Relaxed structures: Ag2HgSnTe4

One point defect at a time was put into Ag2HgSnTe4: Te-on-Ag antisite; Te vacancy; Ag-on-Te antisite. The perfect cell has 32 atoms. Its lattice was held, and the atoms relaxed.

A neutral Te-on-Ag antisite in Ag2HgSnTe4 (I-42m), 32-atom cell, relaxed in r2SCAN:
32
Lattice="6.4735 -6.4735 0 -6.4735 -6.4735 0 0 6.4735 -12.9829" pbc="T T T"
Sn 3.151 3.272 -12.952
Sn -3.108 2.909 -12.846
Te 0.686 -4.307 -11.678
Te -1.501 -1.665 -11.355
Te 1.582 1.708 -11.262
Te 4.868 -1.834 -11.204
Te -3.409 0.74 -10.897
Ag 3.22 -0.038 -9.923
Ag 0.059 3.222 -9.338
Ag -0.129 -3.193 -9.215
Te -1.495 1.279 -8.156
Te 1.767 -1.618 -8.069
Te -4.773 -1.425 -8.119
Te -1.769 -5.012 -8.033
Hg 3.38 -3.482 -6.561
Sn -0.047 -6.536 -6.432
Hg -3.365 -3.197 -6.425
Sn 0.176 -0.048 -6.366
Te -1.534 -8.244 -4.799
Te 1.521 -4.865 -4.825
Te -1.453 -1.69 -4.806
Te -4.855 -4.867 -4.641
Ag 3.243 -6.536 -3.54
Ag -3.078 -6.506 -3.339
Ag 0.182 -3.115 -3.067
Ag 0.08 -9.631 -2.988
Te 4.611 -4.746 -1.808
Te 1.994 -8.203 -1.667
Te -1.453 -4.905 -1.739
Te 1.692 -1.413 -1.55
Hg 5.941 -6.631 -0.165
Hg 0.289 -6.533 -0.212

A neutral Te-on-Ag antisite in Ag2HgSnTe4 (I-42m), 32-atom cell, relaxed in PBEsol:
32
Lattice="6.426 -6.426 0 -6.426 -6.426 0 0 6.426 -12.7418" pbc="T T T"
Sn 3.145 3.253 -12.693
Sn -3.063 2.909 -12.604
Te 0.618 -4.205 -11.552
Te 4.838 -1.751 -10.965
Te -1.549 -1.565 -11.039
Te 1.579 1.645 -11.014
Te -3.478 0.842 -10.561
Ag 3.189 -0.045 -9.648
Ag 0.074 3.224 -9.271
Ag -0.157 -3.152 -9.128
Te -1.468 1.296 -8.099
Te 1.761 -1.68 -7.952
Te -4.707 -1.443 -8.023
Te -1.743 -4.945 -7.908
Hg 3.381 -3.485 -6.436
Sn -0.024 -6.503 -6.329
Hg -3.296 -3.156 -6.297
Sn 0.185 -0.06 -6.282
Te -1.544 -8.195 -4.696
Te 1.552 -4.841 -4.719
Te -1.481 -1.637 -4.674
Te -4.765 -4.849 -4.553
Ag 3.209 -6.466 -3.352
Ag -3.059 -6.486 -3.221
Ag 0.129 -3.153 -3.076
Ag 0.103 -9.602 -3.027
Te 4.638 -4.707 -1.791
Te 1.907 -8.145 -1.65
Te -1.414 -4.92 -1.706
Te 1.633 -1.454 -1.593
Hg 5.986 -6.581 -0.158
Hg 0.246 -6.539 -0.1

A neutral Te vacancy in Ag2HgSnTe4 (I-42m), 32-atom cell, relaxed in r2SCAN:
31
Lattice="6.4735 -6.4735 0 -6.4735 -6.4735 0 0 6.4735 -12.9829" pbc="T T T"
Te 1.596 -4.776 -11.324
Te -1.604 -1.697 -11.318
Te 4.776 -1.596 -11.324
Te 1.697 1.604 -11.318
Ag -2.792 0.425 -10.112
Ag -0.425 2.793 -10.112
Ag -0.014 -3.23 -9.616
Ag 3.23 0.014 -9.616
Te -1.407 -5.067 -8.127
Te 1.625 -1.625 -8.101
Te -1.671 1.671 -7.972
Sn 0.418 -6.891 -6.765
Sn 0.017 -0.017 -6.527
Hg -2.703 -3.77 -6.102
Hg 3.137 -3.137 -6.037
Te -1.569 -7.845 -4.838
Te 1.372 -4.905 -4.838
Te -5.027 -4.745 -4.825
Te -1.728 -1.447 -4.825
Ag -3.328 -6.313 -3.301
Ag -0.16 -3.145 -3.301
Ag -0.205 -9.562 -3.201
Ag 3.088 -6.269 -3.201
Te 1.657 -1.657 -1.757
Te 1.663 -8.137 -1.717
Te -1.654 -4.82 -1.654
Te 4.827 -4.827 -1.622
Sn 3.227 -9.7 -0.011
Hg 0.023 -6.497 -0.033
Sn 3.209 -3.21 -0.018
Hg 0.067 -0.067 -0.039

A neutral Te vacancy in Ag2HgSnTe4 (I-42m), 32-atom cell, relaxed in PBEsol:
31
Lattice="6.426 -6.426 0 -6.426 -6.426 0 0 6.426 -12.7418" pbc="T T T"
Te 1.553 -4.757 -11.082
Te -1.571 -1.653 -11.08
Te 4.757 -1.553 -11.082
Te 1.653 1.571 -11.08
Ag -2.791 0.43 -9.935
Ag -0.43 2.791 -9.935
Ag -0.026 -3.206 -9.448
Ag 3.206 0.026 -9.448
Te -1.416 -5.01 -7.982
Te 1.612 -1.612 -7.997
Te -1.677 1.677 -7.844
Sn 0.409 -6.835 -6.64
Sn 0.012 -0.012 -6.381
Hg 3.111 -3.111 -6.039
Hg -2.692 -3.734 -5.945
Te -1.57 -7.813 -4.74
Te 1.387 -4.856 -4.74
Te -4.957 -4.733 -4.66
Te -1.693 -1.469 -4.66
Ag -0.171 -9.504 -3.166
Ag -3.281 -6.32 -3.206
Ag 3.078 -6.255 -3.166
Ag -0.106 -3.145 -3.206
Te 1.628 -8.054 -1.725
Te -1.615 -4.811 -1.663
Te 4.797 -4.797 -1.656
Te 1.612 -1.612 -1.721
Sn 3.204 -9.63 -0.013
Hg 0.024 -6.45 -0.047
Sn 3.187 -3.187 -0.012
Hg 0.028 -0.028 -0.03
